Relaxed surfaces of Li7Ti16N24 (Cmmm)

Miller indices refer to the conventional cell with roughly a = 6.0 Å, b = 8.2 Å, c = 18.2 Å. A slab's termination, or an adsorbate's site, needn't be the most stable one. Unless it was free, the lattice is the bulk crystal's, which may come from another functional.

A (010) slab (21 Li, 72 N and 48 Ti atoms), relaxed in r2SCAN with the first 47 atoms held:
141
Lattice="5.9537 0 0 0 18.2145 0 0 0 25.0095" pbc="T T F"
N 0 0 11.545
N 2.977 0 11.456
Ti 1.488 1.455 11.501
Ti 4.465 1.455 11.501
N 0 2.858 11.494
N 2.977 2.858 11.508
Li 1.488 4.535 11.501
Li 4.465 4.535 11.501
N 0 6.25 11.5
N 2.977 6.25 11.501
Ti 1.488 7.626 11.501
Ti 4.465 7.626 11.501
N 0 9.107 11.5
N 2.977 9.107 11.501
Ti 1.488 10.588 11.501
Ti 4.465 10.588 11.501
N 0 11.965 11.5
N 2.977 11.965 11.501
Li 1.488 13.68 11.501
Li 4.465 13.68 11.501
N 0 15.356 11.494
N 2.977 15.356 11.508
Ti 1.488 16.76 11.501
Ti 4.465 16.76 11.501
Li 0 0 13.554
N 1.469 1.74 13.554
N 4.484 1.74 13.554
Ti 2.977 3.035 13.554
Ti 0 3.071 13.554
N 1.488 4.58 13.554
N 4.465 4.58 13.554
Ti 0 6.027 13.554
Ti 2.977 6.016 13.554
N 1.488 7.427 13.554
N 4.466 7.427 13.554
Li 0 9.107 13.554
Li 2.977 9.107 13.554
N 1.488 10.787 13.554
N 4.466 10.787 13.554
Ti 0 12.187 13.554
Ti 2.977 12.199 13.554
N 1.488 13.634 13.554
N 4.465 13.634 13.554
Ti 0 15.144 13.554
Ti 2.977 15.18 13.554
N 1.469 16.475 13.554
N 4.484 16.475 13.554
N 0 0 7.262
Li 1.487 4.526 7.294
Li 4.467 4.526 7.294
N 0 9.107 7.316
N 2.977 9.107 7.316
Li 1.487 13.689 7.294
Li 4.467 13.689 7.294
N 2.977 0 7.378
N 0 2.792 7.441
N 2.977 2.787 7.424
N 0 6.305 7.426
N 2.977 6.307 7.427
N 0 11.91 7.426
N 2.977 11.907 7.427
N 0 15.423 7.441
N 2.977 15.427 7.424
Ti 1.475 1.473 7.545
Ti 4.479 1.473 7.545
Ti 1.488 7.621 7.52
Ti 4.465 7.621 7.52
Ti 1.488 10.593 7.52
Ti 4.465 10.593 7.52
Ti 1.475 16.742 7.545
Ti 4.479 16.742 7.545
N 1.505 1.707 9.442
N 4.449 1.707 9.442
Ti 0 3.066 9.429
Ti 2.977 3.092 9.408
N 1.488 4.575 9.422
N 4.466 4.575 9.422
Ti 0 5.993 9.39
Ti 2.977 6.001 9.391
N 1.489 7.457 9.425
N 4.465 7.457 9.425
N 1.489 10.757 9.425
N 4.465 10.757 9.425
Ti 0 12.222 9.39
Ti 2.977 12.213 9.391
N 1.488 13.64 9.422
N 4.466 13.64 9.422
Ti 0 15.148 9.429
Ti 2.977 15.122 9.408
N 1.505 16.508 9.442
N 4.449 16.508 9.442
Li 2.977 0 9.454
Li 0 9.107 9.454
Li 2.977 9.107 9.455
N 0 0 15.585
N 0 2.902 15.629
N 2.977 2.904 15.609
Li 1.486 4.545 15.592
Li 4.467 4.545 15.592
N 0 6.223 15.625
N 2.977 6.225 15.625
Ti 1.489 7.653 15.646
Ti 4.465 7.653 15.646
N 0 9.107 15.629
N 2.977 9.107 15.629
Ti 1.489 10.562 15.646
Ti 4.465 10.562 15.646
N 0 11.991 15.625
N 2.977 11.989 15.625
Li 1.486 13.67 15.592
Li 4.467 13.67 15.592
N 0 15.313 15.629
N 2.977 15.31 15.609
N 2.977 0 15.707
Ti 1.49 1.442 15.661
Ti 4.463 1.442 15.661
Ti 1.49 16.772 15.661
Ti 4.463 16.772 15.661
Ti 0 3.057 17.532
Ti 2.977 3.096 17.521
Ti 0 6.043 17.538
Ti 2.977 6.056 17.54
Ti 0 12.172 17.538
Ti 2.977 12.159 17.54
Ti 2.977 15.118 17.521
Ti 0 15.157 17.532
N 1.512 1.829 17.615
N 4.442 1.829 17.615
N 1.488 7.377 17.622
N 4.466 7.377 17.622
N 1.488 10.838 17.622
N 4.466 10.838 17.622
N 1.512 16.385 17.615
N 4.442 16.385 17.615
N 1.487 4.602 17.726
N 4.467 4.602 17.726
N 1.487 13.612 17.726
N 4.467 13.612 17.726
Li 2.977 0 17.832
Li 0 9.107 17.754
Li 2.977 9.107 17.761

A (021) slab (21 Li, 72 N and 48 Ti atoms), relaxed in r2SCAN with the first 51 atoms held:
141
Lattice="5.9537 0 0 -2.9768 18.6715 0 0 0 27.345" pbc="T T F"
N 1.469 0.794 11.738
N 4.484 0.794 11.738
Ti -1.488 9.877 11.681
Ti 1.488 9.877 11.681
Ti 0 2.093 12.031
Ti 2.977 2.057 12.023
N 0 11.22 11.983
N 2.977 11.22 11.984
N 1.488 3.565 12.363
N 4.465 3.565 12.363
Li -1.488 12.893 12.361
Li 1.488 12.893 12.361
Ti 0 4.977 12.681
Ti 2.977 4.966 12.678
N 0 14.53 12.723
N 2.977 14.527 12.736
N 1.488 6.342 12.989
N 4.466 6.342 12.989
Ti -1.488 15.898 13.038
Ti 1.488 15.898 13.038
N 2.977 17.327 13.314
Li 0 7.981 13.358
Li 2.977 7.981 13.358
N 0 17.307 13.402
Ti 1.488 0.065 13.678
Ti 4.465 0.065 13.678
N -1.488 9.62 13.728
N 1.488 9.62 13.728
N 0 1.432 13.993
N 2.977 1.436 13.98
Ti 0 10.986 14.035
Ti 2.977 10.997 14.038
Li 1.488 3.07 14.355
Li 4.465 3.07 14.355
N -1.488 12.398 14.354
N 1.488 12.398 14.354
N 0 4.742 14.733
N 2.977 4.743 14.732
Ti 0 13.87 14.685
Ti 2.977 13.905 14.693
Ti 1.488 6.085 15.035
Ti 4.465 6.085 15.035
N -1.469 15.169 14.978
N 1.469 15.169 14.978
N 0 7.53 15.361
N 2.977 7.53 15.36
Li 0 16.866 15.361
Ti 1.488 8.974 15.686
Ti 4.465 8.974 15.686
N -1.469 18.563 15.743
N 1.469 18.563 15.743
Li 2.977 0.561 7.3
N 1.52 1.817 7.771
N 4.433 1.817 7.771
Ti 0 2.996 8.153
Ti 2.977 3.068 8.199
N 1.485 4.545 8.296
N 4.469 4.545 8.296
Li -1.49 14.299 8.397
Li 1.49 14.299 8.397
N 2.977 15.543 8.731
Ti 0 5.898 8.807
Ti 2.977 5.929 8.809
N 0 15.526 8.756
N 1.488 7.229 9.023
N 4.466 7.229 9.023
Ti -1.489 16.765 9.241
Ti 1.489 16.765 9.241
N 0 18.292 9.157
Li 0 8.861 9.269
Li 2.977 8.87 9.271
N 2.977 18.25 9.377
Ti 1.489 0.979 9.583
Ti 4.465 0.979 9.583
N -1.488 10.592 9.751
N 1.488 10.592 9.751
N 0 2.41 9.956
N 2.977 2.416 9.992
Ti 0 11.778 10.155
Ti 2.977 11.774 10.153
N -1.489 13.332 10.222
N 1.489 13.332 10.222
Li 1.482 4.002 10.374
Li 4.472 4.002 10.374
N 0 5.642 10.708
N 2.977 5.648 10.708
Ti 0 14.73 10.692
Ti 2.977 14.708 10.693
Ti 1.488 7.04 11.009
Ti 4.465 7.04 11.009
N -1.505 16.095 10.986
N 1.505 16.095 10.986
N 0 8.46 11.345
N 2.977 8.46 11.345
Li 2.977 17.915 11.396
Ti 0 1.195 16.038
N 0 10.307 15.963
N 2.977 10.309 15.963
Ti 2.977 1.216 16.062
Li -1.488 11.91 16.342
Li 1.488 11.91 16.342
N 1.487 2.656 16.379
N 4.467 2.656 16.379
Ti 0 4.025 16.71
Ti 2.977 4.035 16.711
N 0 13.576 16.716
N 2.977 13.592 16.715
N 1.489 5.45 17.012
N 4.465 5.45 17.012
Ti -1.501 15.043 17.141
Ti 1.501 15.043 17.141
Li 0 7.077 17.347
Li 2.977 7.078 17.347
N 0 16.426 17.358
N 2.977 16.413 17.438
Ti -1.499 17.923 17.541
Ti 1.499 17.923 17.541
N 1.489 8.655 17.729
N 4.465 8.655 17.729
N 0 0.484 17.932
N 2.977 0.478 17.947
Ti 0 10.098 18.183
Ti 2.977 10.099 18.182
N -1.488 11.462 18.38
N 1.488 11.462 18.38
Li 1.487 2.13 18.458
Li 4.466 2.13 18.458
Ti 0 13.004 18.529
Ti 2.977 13.002 18.537
N 0 3.864 18.703
N 2.977 3.867 18.703
Ti 1.488 5.166 18.908
Ti 4.466 5.166 18.908
N -1.491 14.166 18.89
N 1.491 14.166 18.89
N 0 6.534 19.409
N 2.977 6.534 19.409
Ti 1.489 8.041 19.555
Ti 4.465 8.041 19.555
N 0 9.223 19.914
N 2.977 9.223 19.914

A (011) slab (21 Li, 72 N and 48 Ti atoms), relaxed in r2SCAN with the first 54 atoms held:
141
Lattice="5.9537 0 0 0 19.98 0 0 0 25.9292" pbc="T T F"
Li 1.488 3.29 11.085
Li 4.465 3.29 11.085
Li 0 8.302 11.093
Li 2.977 8.302 11.093
Li 1.488 13.315 11.101
Li 4.465 13.315 11.101
Li 0 18.292 11.093
N 0 4.854 11.79
N 2.977 4.854 11.791
N 1.489 9.834 11.784
N 4.465 9.834 11.784
N 0 14.84 11.796
N 2.977 14.846 11.783
N 1.469 19.878 11.808
N 4.484 19.878 11.808
Ti 2.977 1.079 12.34
Ti 0 1.112 12.355
Ti 1.488 6.109 12.356
Ti 4.465 6.109 12.356
Ti 0 11.121 12.364
Ti 2.977 11.11 12.359
Ti 1.488 16.123 12.367
Ti 4.465 16.123 12.367
N 0 17.467 12.924
N 1.488 2.488 12.976
N 4.465 2.488 12.976
N 0 7.459 12.964
N 2.977 7.459 12.965
N 1.488 12.429 12.954
N 4.465 12.429 12.954
N 2.977 17.43 13.005
Ti 0 3.807 13.57
Ti 2.977 3.797 13.566
Ti 1.488 8.809 13.573
Ti 4.465 8.809 13.573
Ti 0 13.839 13.589
Ti 2.977 13.805 13.574
Ti 1.488 18.775 13.562
Ti 4.465 18.775 13.562
N 0 0.072 14.146
N 2.977 0.077 14.133
N 1.488 5.083 14.146
N 4.466 5.083 14.146
N 0 10.064 14.139
N 2.977 10.063 14.139
N 1.507 15.019 14.121
N 4.446 15.019 14.121
Li 1.488 1.603 14.828
Li 4.465 1.603 14.828
Li 0 6.615 14.836
Li 2.977 6.615 14.836
Li 1.488 11.627 14.844
Li 4.465 11.627 14.844
Li 2.977 16.605 14.836
Li 2.977 0.506 7.404
Li 1.487 15.47 7.483
Li 4.466 15.47 7.483
N 1.52 1.643 8.127
N 4.433 1.643 8.127
N 1.489 11.635 8.149
N 4.465 11.635 8.149
N 0 16.625 8.073
N 2.977 16.607 8.092
N 0 6.653 8.16
N 2.977 6.656 8.163
Ti 0 2.703 8.726
Ti 1.487 7.719 8.739
Ti 4.467 7.719 8.739
Ti 0 12.669 8.738
Ti 2.977 12.672 8.741
Ti 2.977 2.761 8.783
Ti 1.491 17.714 8.814
Ti 4.463 17.714 8.814
N 1.489 14.217 9.118
N 4.464 14.217 9.118
N 2.977 19.219 9.057
N 1.487 4.172 9.216
N 4.467 4.172 9.216
N 0 9.176 9.224
N 2.977 9.177 9.224
N 0 19.141 9.251
Ti 0 5.463 9.699
Ti 2.977 5.486 9.709
Ti 1.489 10.447 9.715
Ti 4.465 10.447 9.715
Ti 1.489 0.464 9.761
Ti 4.465 0.464 9.761
Ti 0 15.418 9.813
Ti 2.977 15.437 9.822
N 0 1.797 10.393
N 2.977 1.797 10.428
N 1.489 6.792 10.419
N 4.465 6.792 10.419
N 0 11.801 10.414
N 2.977 11.801 10.414
N 1.469 16.752 10.408
N 4.485 16.752 10.408
N 0 3.106 15.533
N 2.977 3.107 15.533
N 1.488 8.109 15.515
N 4.465 8.109 15.515
N 0 13.128 15.516
N 2.977 13.116 15.513
N 1.505 18.176 15.532
N 4.449 18.176 15.532
Ti 1.489 4.506 16.121
Ti 4.465 4.506 16.121
Ti 0 19.428 16.094
Ti 2.977 19.446 16.123
Ti 0 9.48 16.216
Ti 2.977 9.478 16.217
Ti 1.477 14.439 16.199
Ti 4.477 14.439 16.199
N 1.488 10.733 16.708
N 4.466 10.733 16.708
N 0 15.744 16.745
N 2.977 15.771 16.681
N 1.487 0.747 16.832
N 4.467 0.747 16.832
N 0 5.68 16.797
N 2.977 5.68 16.797
Ti 1.475 17.152 17.124
Ti 4.479 17.152 17.124
Ti 0 2.219 17.168
Ti 2.977 2.224 17.171
Ti 1.488 7.257 17.188
Ti 4.466 7.257 17.188
Ti 0 12.206 17.201
Ti 2.977 12.21 17.191
N 0 8.27 17.788
N 2.977 8.27 17.788
N 1.486 13.269 17.764
N 4.467 13.269 17.764
N 0 18.291 17.832
N 2.977 18.287 17.841
N 1.489 3.328 17.889
N 4.465 3.328 17.889
Li 1.488 19.415 18.439
Li 4.466 19.415 18.439
Li 0 4.483 18.458
Li 2.977 4.485 18.459
